Relaxed structures: Fm-3m ScSb(100) on C2/m CuAl(11-2)

6 cells of ScSb(100) on 2 of CuAl(11-2), with [011] along [132]; the film is strained by +2.8% and +1.2% in the plane and −0.5% along its normal. The learned potential PET-MAD placed the film on the substrate, for up to three pairs of terminations. DFT then relaxed up to 6 Å on each side of the interface, with the rest of the substrate held and the rest of the film rigid, and the same atoms of each slab alone.

The interface (50 Al, 50 Cu, 24 Sb and 24 Sc atoms), relaxed in r2SCAN+rVV10:
148
Lattice="0.0101 8.5358 0 -12.6045 0 0 0 0 35.84" pbc="T T F"
Cu -6.445 2.553 6.684
Cu -0.143 2.553 6.684
Cu -10.775 1.187 7.069
Cu -4.473 1.187 7.069
Al -10.684 3.657 7.224
Al -4.382 3.657 7.224
Al -11.356 7.318 7.371
Al -5.054 7.318 7.371
Al -8.885 8.312 7.429
Al -2.582 8.312 7.429
Cu -9.426 5.827 7.513
Cu -3.124 5.827 7.513
Cu -8.611 2.217 7.778
Cu -2.309 2.217 7.778
Al -7.396 4.437 7.787
Al -1.094 4.437 7.787
Al -6.503 0.803 8.336
Al -0.201 0.803 8.336
Cu -7.279 6.84 8.364
Cu -0.977 6.84 8.364
Cu -11.571 5.375 8.849
Cu -5.268 5.375 8.849
Cu -9.499 4.062 9.43
Cu -3.197 4.062 9.43
Al -10.249 1.536 9.519
Al -3.946 1.536 9.519
Al -9.521 6.561 9.846
Al -3.219 6.561 9.846
Cu -8.156 0.136 9.994
Cu -1.854 0.136 9.994
Al -7.698 2.659 10.089
Al -1.395 2.659 10.089
Cu -7.303 5.136 10.306
Cu -1.001 5.136 10.306
Al -12.227 7.273 10.397
Al -5.925 7.273 10.397
Al -11.468 3.747 10.798
Al -5.166 3.747 10.798
Cu -12.271 1.229 10.87
Cu -5.969 1.229 10.87
Cu -10.216 8.36 11.412
Cu -3.914 8.36 11.412
Cu -8.183 6.973 11.936
Cu -1.881 6.973 11.936
Al -8.966 4.455 11.964
Al -2.664 4.455 11.964
Al -8.198 0.922 12.353
Al -1.896 0.922 12.353
Cu -6.839 3.048 12.476
Cu -0.537 3.048 12.476
Al -6.409 5.558 12.639
Al -0.107 5.558 12.639
Cu -12.281 8.068 12.802
Cu -5.978 8.068 12.802
Al -10.932 1.658 12.926
Al -4.63 1.658 12.926
Cu -10.943 4.133 13.342
Al -10.139 6.642 13.328
Al -3.843 6.649 13.347
Cu -4.635 4.138 13.38
Cu -8.905 2.758 13.892
Cu -2.612 2.761 13.926
Cu -0.582 1.342 14.427
Cu -6.869 1.321 14.471
Al -7.661 7.374 14.483
Al -1.364 7.374 14.493
Al -6.889 3.814 14.887
Al -0.59 3.832 14.917
Cu -11.821 5.948 14.979
Cu -5.539 5.966 14.992
Al -11.407 8.435 15.133
Al -5.068 8.465 15.189
Cu -11.027 2.432 15.317
Cu -4.709 2.437 15.388
Al -9.622 4.503 15.514
Al -3.331 4.563 15.52
Al -8.877 1.105 15.789
Al -2.55 1.089 15.842
Cu -9.657 6.988 15.867
Cu -3.345 7.028 15.932
Cu -7.587 5.69 16.412
Cu -1.25 5.748 16.421
Al -0.019 1.554 16.986
Cu -11.816 4.341 16.983
Cu -5.57 4.309 16.979
Al -6.3 1.468 17.101
Cu -10.54 0.318 17.419
Al -5.605 6.826 17.468
Cu -4.144 0.305 17.616
Al -11.851 6.801 17.577
Al -7.773 3.664 17.82
Al -10.316 2.754 17.879
Cu -9.715 5.36 17.894
Cu -3.429 5.376 17.903
Al -8.288 7.533 17.861
Al -3.959 2.856 17.973
Al -1.377 3.841 17.966
Al -1.882 7.548 17.959
Cu -8.4 1.327 18.216
Cu -2.004 1.454 18.241
Sc -6.716 0.129 20.125
Sc -10.8 0.356 20.198
Sb -4.517 6.632 20.152
Sb -0.537 2.305 20.313
Sc -11.207 4.579 20.282
Sb -8.93 6.522 20.322
Sb -0.491 6.788 20.347
Sb -8.784 2.586 20.408
Sc -6.63 4.641 20.448
Sb -4.801 2.378 20.508
Sc -2.665 0.301 20.609
Sc -2.612 4.417 20.556
Sb -10.985 0.3 23.216
Sb -6.793 0.263 23.201
Sb -10.997 4.544 23.241
Sc -8.893 2.396 23.306
Sc -4.699 2.412 23.346
Sc -0.489 2.428 23.292
Sb -6.798 4.559 23.324
Sc -8.89 6.697 23.265
Sc -4.709 6.687 23.268
Sc -0.466 6.694 23.275
Sb -2.595 0.269 23.399
Sb -2.594 4.566 23.369
Sb -8.897 2.418 26.171
Sb -4.696 2.418 26.171
Sb -0.494 2.418 26.171
Sb -8.892 6.686 26.171
Sb -4.691 6.686 26.171
Sb -0.489 6.686 26.171
Sc -10.998 0.285 26.254
Sc -6.796 0.285 26.254
Sc -2.595 0.285 26.254
Sc -10.992 4.553 26.254
Sc -6.791 4.553 26.254
Sc -2.59 4.553 26.254
Sc -8.899 2.423 28.984
Sc -4.697 2.423 28.984
Sc -0.496 2.423 28.984
Sc -8.894 6.691 28.984
Sc -4.692 6.691 28.984
Sc -0.491 6.691 28.984
Sb -10.999 0.286 29.254
Sb -6.797 0.286 29.254
Sb -2.596 0.286 29.254
Sb -10.994 4.554 29.254
Sb -6.793 4.554 29.254
Sb -2.591 4.554 29.254

The strained slab of Fm-3m ScSb(100) alone (24 Sb and 24 Sc atoms), relaxed in r2SCAN+rVV10:
48
Lattice="0.0101 8.5358 0 -12.6045 0 0 0 0 22.4" pbc="T T F"
Sb -8.876 2.425 6.711
Sb -4.675 2.424 6.711
Sb -0.473 2.425 6.711
Sb -8.871 6.692 6.711
Sb -4.67 6.692 6.711
Sb -0.468 6.692 6.711
Sc -10.98 0.292 6.966
Sc -6.778 0.292 6.966
Sc -2.578 0.292 6.966
Sc -10.975 4.56 6.966
Sc -6.774 4.56 6.966
Sc -2.571 4.559 6.966
Sc -8.876 2.422 9.686
Sc -4.675 2.423 9.686
Sc -0.473 2.423 9.686
Sc -8.871 6.69 9.686
Sc -4.67 6.691 9.686
Sc -0.468 6.691 9.686
Sb -10.979 0.289 9.797
Sb -6.778 0.289 9.797
Sb -2.576 0.289 9.797
Sb -10.974 4.556 9.797
Sb -6.773 4.557 9.797
Sb -2.571 4.557 9.797
Sb -8.877 2.419 12.625
Sb -4.675 2.419 12.625
Sb -0.474 2.419 12.625
Sb -8.872 6.687 12.625
Sb -4.67 6.687 12.625
Sb -0.469 6.687 12.625
Sc -10.977 0.286 12.707
Sc -6.776 0.286 12.707
Sc -2.574 0.286 12.707
Sc -10.972 4.554 12.707
Sc -6.771 4.554 12.707
Sc -2.569 4.554 12.707
Sc -8.878 2.425 15.438
Sc -4.677 2.425 15.438
Sc -0.475 2.425 15.438
Sc -8.873 6.693 15.438
Sc -4.672 6.693 15.438
Sc -0.47 6.693 15.438
Sb -10.979 0.287 15.708
Sb -6.777 0.287 15.708
Sb -2.575 0.287 15.708
Sb -10.973 4.555 15.708
Sb -6.772 4.555 15.708
Sb -2.571 4.555 15.708

The interface (50 Al, 50 Cu, 24 Sb and 24 Sc atoms), relaxed in r2SCAN+rVV10:
148
Lattice="0.0101 8.5358 0 -12.6045 0 0 0 0 35.84" pbc="T T F"
Cu -10.741 1.138 6.753
Cu -4.439 1.138 6.753
Al -10.896 3.488 7.132
Al -4.593 3.488 7.132
Al -11.347 7.365 7.088
Al -5.045 7.365 7.088
Al -8.84 8.29 7.085
Al -2.538 8.29 7.085
Cu -9.396 5.741 7.19
Cu -3.094 5.741 7.19
Cu -8.658 2.247 7.464
Cu -2.356 2.247 7.464
Al -7.312 4.324 7.54
Al -1.01 4.324 7.54
Al -6.521 1.038 7.885
Al -0.219 1.038 7.885
Cu -7.27 6.806 8.028
Cu -0.968 6.806 8.028
Cu -11.564 5.389 8.5
Cu -5.262 5.389 8.5
Cu -9.486 4.082 9.135
Cu -3.184 4.082 9.135
Al -10.244 1.5 9.224
Al -3.941 1.5 9.224
Al -9.501 6.582 9.493
Al -3.199 6.582 9.493
Cu -8.116 0.141 9.63
Cu -1.814 0.141 9.63
Al -7.719 2.647 9.793
Al -1.416 2.647 9.793
Cu -7.295 5.143 10.002
Cu -0.993 5.143 10.002
Al -12.22 7.286 10.052
Al -5.918 7.286 10.052
Cu -12.274 1.224 10.539
Cu -5.972 1.224 10.539
Al -11.478 3.74 10.455
Al -5.176 3.74 10.455
Cu -10.212 8.35 11.085
Cu -3.909 8.35 11.085
Al -8.966 4.455 11.636
Al -2.664 4.455 11.636
Cu -8.173 6.975 11.607
Cu -1.871 6.975 11.607
Al -8.198 0.922 12.025
Al -1.896 0.922 12.025
Cu -6.839 3.048 12.148
Cu -0.537 3.048 12.148
Al -6.409 5.558 12.311
Al -0.107 5.558 12.311
Cu -12.281 8.068 12.474
Cu -5.978 8.068 12.474
Al -10.932 1.658 12.598
Al -4.63 1.658 12.598
Cu -10.937 4.144 13.014
Cu -4.635 4.144 13.014
Al -10.154 6.661 12.987
Al -3.852 6.661 12.987
Cu -8.896 2.751 13.542
Cu -2.618 2.758 13.597
Cu -6.857 1.337 14.108
Cu -0.614 1.335 14.145
Al -7.635 7.359 14.174
Al -1.376 7.367 14.172
Al -6.869 3.818 14.576
Al -0.616 3.85 14.561
Cu -11.842 5.967 14.649
Cu -5.502 5.935 14.689
Al -11.424 8.442 14.835
Al -5.08 8.445 14.851
Cu -10.965 2.414 14.967
Cu -4.694 2.445 15.004
Al -9.594 4.53 15.093
Al -3.313 4.543 15.25
Al -8.845 1.073 15.437
Cu -9.644 7 15.517
Al -2.598 1.085 15.584
Cu -3.322 7.043 15.668
Cu -7.576 5.671 16.072
Cu -1.234 5.761 16.16
Cu -11.812 4.252 16.54
Al -6.354 1.725 16.638
Al -0.029 1.706 16.609
Cu -5.563 4.276 16.764
Cu -10.471 0.362 17.077
Al -11.698 6.688 17.206
Al -5.566 6.72 17.157
Cu -4.284 0.307 17.274
Cu -9.695 5.194 17.453
Al -3.953 2.765 17.574
Al -1.407 3.78 17.585
Cu -3.402 5.348 17.666
Al -8.49 7.346 17.694
Al -10.341 2.792 17.766
Al -7.726 3.826 17.785
Al -1.912 7.514 17.765
Cu -8.404 1.382 17.873
Cu -2.008 1.375 18.036
Cu -6.512 0.022 18.434
Cu -12.379 0.176 18.502
Sc -5.262 4.493 20.058
Sb -7.273 2.284 20.171
Sc -9.469 4.663 20.216
Sb -3.132 6.557 20.162
Sb -11.603 6.751 20.221
Sc -9.524 0.321 20.264
Sb -11.627 2.413 20.269
Sb -3.002 2.495 20.266
Sb -7.212 6.743 20.26
Sc -4.932 0.322 20.462
Sc -0.971 4.604 20.489
Sc -1.205 0.193 20.629
Sb -5.226 4.54 23.105
Sb -9.408 0.293 23.203
Sc -11.478 2.419 23.197
Sc -7.331 2.427 23.17
Sc -3.123 2.443 23.246
Sb -9.404 4.574 23.169
Sc -3.125 6.639 23.216
Sc -11.493 6.713 23.202
Sc -7.313 6.701 23.19
Sb -5.201 0.285 23.276
Sb -0.995 4.552 23.292
Sb -1.032 0.288 23.366
Sb -11.515 2.424 26.098
Sb -7.313 2.424 26.098
Sb -3.112 2.424 26.098
Sb -11.51 6.692 26.098
Sb -7.308 6.692 26.098
Sb -3.107 6.692 26.098
Sc -9.414 0.291 26.181
Sc -5.212 0.291 26.181
Sc -1.01 0.291 26.181
Sc -9.408 4.559 26.181
Sc -5.207 4.559 26.181
Sc -1.005 4.559 26.181
Sc -11.516 2.43 28.911
Sc -7.315 2.43 28.911
Sc -3.113 2.43 28.911
Sc -11.511 6.698 28.911
Sc -7.31 6.698 28.911
Sc -3.108 6.698 28.911
Sb -9.415 0.293 29.181
Sb -5.213 0.293 29.181
Sb -1.012 0.293 29.181
Sb -9.41 4.561 29.181
Sb -5.208 4.561 29.181
Sb -1.007 4.561 29.181

The interface (50 Al, 50 Cu, 24 Sb and 24 Sc atoms), relaxed in r2SCAN+rVV10:
148
Lattice="0.0101 8.5358 0 -12.6045 0 0 0 0 35.84" pbc="T T F"
Al -8.875 8.333 6.749
Al -2.573 8.333 6.749
Cu -9.406 5.82 6.863
Cu -3.103 5.82 6.863
Al -11.327 7.46 6.949
Al -5.025 7.46 6.949
Al -11.074 3.224 7.157
Al -4.771 3.224 7.157
Al -7.338 4.297 7.247
Al -1.036 4.297 7.247
Cu -8.746 2.219 7.255
Cu -2.444 2.219 7.255
Al -6.562 1.057 7.557
Al -0.26 1.057 7.557
Cu -7.28 6.798 7.722
Cu -0.977 6.798 7.722
Cu -11.571 5.372 8.213
Cu -5.269 5.372 8.213
Al -10.383 1.096 8.688
Al -4.081 1.096 8.688
Cu -9.459 4.152 8.797
Cu -3.157 4.152 8.797
Al -9.514 6.616 9.188
Al -3.212 6.616 9.188
Cu -8.121 0.145 9.331
Cu -1.819 0.145 9.331
Al -7.785 2.637 9.534
Al -1.483 2.637 9.534
Cu -7.291 5.143 9.719
Cu -0.989 5.143 9.719
Al -12.232 7.294 9.755
Al -5.93 7.294 9.755
Al -11.455 3.696 10.141
Al -5.153 3.696 10.141
Cu -12.284 1.233 10.24
Cu -5.982 1.233 10.24
Cu -10.216 8.354 10.82
Cu -3.913 8.354 10.82
Cu -8.178 6.976 11.309
Cu -1.876 6.976 11.309
Al -8.979 4.461 11.352
Al -2.677 4.461 11.352
Al -8.198 0.922 11.726
Al -1.896 0.922 11.726
Cu -6.839 3.048 11.85
Cu -0.537 3.048 11.85
Al -6.409 5.558 12.012
Al -0.107 5.558 12.012
Cu -12.281 8.068 12.175
Cu -5.978 8.068 12.175
Al -10.932 1.658 12.299
Al -4.63 1.658 12.299
Cu -10.937 4.144 12.715
Cu -4.635 4.144 12.715
Al -10.154 6.661 12.688
Al -3.852 6.661 12.688
Cu -8.928 2.752 13.274
Cu -2.599 2.75 13.269
Cu -0.559 1.342 13.821
Cu -6.884 1.367 13.796
Al -7.667 7.372 13.871
Al -1.359 7.369 13.87
Al -6.91 3.859 14.221
Al -0.599 3.814 14.269
Cu -11.835 5.946 14.39
Cu -5.535 5.991 14.366
Al -5.115 8.46 14.488
Al -11.422 8.448 14.608
Cu -11.012 2.405 14.719
Cu -4.625 2.413 14.705
Al -9.622 4.506 14.894
Al -3.33 4.557 14.886
Al -8.892 1.028 15.186
Al -2.468 1.081 15.229
Cu -9.629 7.018 15.245
Cu -3.333 7.056 15.21
Cu -1.306 5.631 15.818
Cu -7.566 5.68 15.811
Cu -5.552 4.316 16.244
Al -6.409 1.855 16.273
Cu -11.846 4.201 16.33
Cu -4.3 0.579 16.642
Al -0.004 1.721 16.595
Al -11.872 6.655 16.834
Cu -10.525 0.358 16.945
Al -5.494 6.765 16.866
Cu -9.633 5.265 17.191
Al -3.949 2.933 17.294
Cu -3.438 5.436 17.268
Al -1.962 7.468 17.305
Al -8.338 7.457 17.4
Cu -8.358 1.45 17.584
Al -10.248 2.863 17.591
Al -7.597 3.863 17.649
Al -1.413 3.87 17.598
Cu -2.115 1.388 17.797
Cu -6.354 0.177 18.051
Cu -12.511 8.44 18.439
Cu -4.015 7.936 18.645
Cu -10.409 6.842 18.749
Sb -6.225 4.153 20.132
Sb -10.399 4.357 20.143
Sc -12.528 2.284 20.201
Sb -1.972 8.499 20.177
Sc -8.263 2.06 20.26
Sc -4.058 2.09 20.3
Sb -1.951 4.313 20.265
Sc -8.192 6.396 20.33
Sb -10.478 0.135 20.406
Sc -4.154 6.137 20.451
Sc -12.501 6.416 20.518
Sb -6.074 8.467 20.488
Sc -1.994 0.001 23.226
Sb -12.502 2.12 23.18
Sb -8.312 2.101 23.215
Sb -4.089 2.11 23.216
Sc -10.383 4.232 23.19
Sc -6.23 4.21 23.195
Sc -1.985 4.217 23.233
Sb -8.304 6.367 23.236
Sb -4.079 6.343 23.285
Sb -12.508 6.374 23.314
Sc -10.408 8.51 23.273
Sc -6.193 8.498 23.283
Sb -10.402 4.233 26.113
Sb -6.2 4.233 26.113
Sb -1.999 4.233 26.113
Sb -10.397 8.501 26.113
Sb -6.195 8.501 26.113
Sb -1.994 8.501 26.113
Sc -12.502 2.1 26.196
Sc -8.301 2.1 26.196
Sc -4.099 2.1 26.196
Sc -12.497 6.368 26.196
Sc -8.296 6.368 26.196
Sc -4.094 6.368 26.196
Sc -10.403 4.238 28.926
Sc -6.202 4.238 28.926
Sc -2 4.238 28.926
Sc -10.398 8.506 28.926
Sc -6.197 8.506 28.926
Sc -1.995 8.506 28.926
Sb -12.504 2.101 29.197
Sb -8.302 2.101 29.197
Sb -4.101 2.101 29.197
Sb -12.499 6.369 29.197
Sb -8.297 6.369 29.197
Sb -4.096 6.369 29.197
